Relaxed point defects in Ru3Al2Si (Cmmm)

Each is one defect in a periodic cell, named by the atoms that it adds and removes. Nearby atoms may have rearranged, and its site needn't be the most stable one. Unless it was free, the lattice is the bulk crystal's, which may come from another functional.

One interstitial H atom (Al14HRu21Si7), relaxed in r2SCAN with the lattice free:
43
Lattice="-2.0931 -6.2719 5.908 8.3836 -0.0021 -2.9522 -20.9565 0.0051 17.7202" pbc="T T T"
Si 6.291 -0.013 -1.492
Ru 6.293 -2.007 -0.009
Al 6.294 -4.141 1.473
Al 4.202 -2.132 1.472
Ru 0 -0.001 2.947
Ru 4.199 -4.264 2.957
Ru 2.103 -2.007 2.954
Al 2.064 -4.186 4.338
Al -0.003 -2.136 4.412
Si -2.089 -0.011 4.435
Ru -2.083 -6.266 5.909
Ru 2.115 -6.265 5.904
Ru 0.015 -4.262 5.9
Ru -2.086 -2.007 5.899
Ru -4.189 -0.01 5.912
Si 0.008 -6.268 7.384
Al -2.076 -4.137 7.369
Al -4.17 -2.119 7.365
Ru -4.145 -4.287 8.858
H -5.6 -3.467 8.852
Ru -6.307 -1.959 8.857
Ru -8.376 -0.005 8.854
Al -8.388 -2.137 10.337
Si -10.476 -0.002 10.33
Al -6.316 -4.182 10.416
Ru -8.391 -4.261 11.819
Ru -10.477 -2.006 11.813
Ru -12.575 -0.001 11.812
Si -8.381 -6.253 13.272
Al -10.463 -4.136 13.308
Al -12.551 -2.111 13.312
Ru -16.765 -0.011 14.748
Ru -12.568 -4.263 14.76
Ru -14.664 -2.003 14.756
Al -14.673 -4.138 16.242
Al -16.76 -2.126 16.243
Si -18.858 0.005 16.236
Ru -16.758 -4.26 17.723
Ru -18.847 -1.991 17.724
Si -16.754 -6.248 19.213
Al -18.856 -4.137 19.187
Al -20.95 -2.127 19.191
Ru -20.967 -4.268 20.655
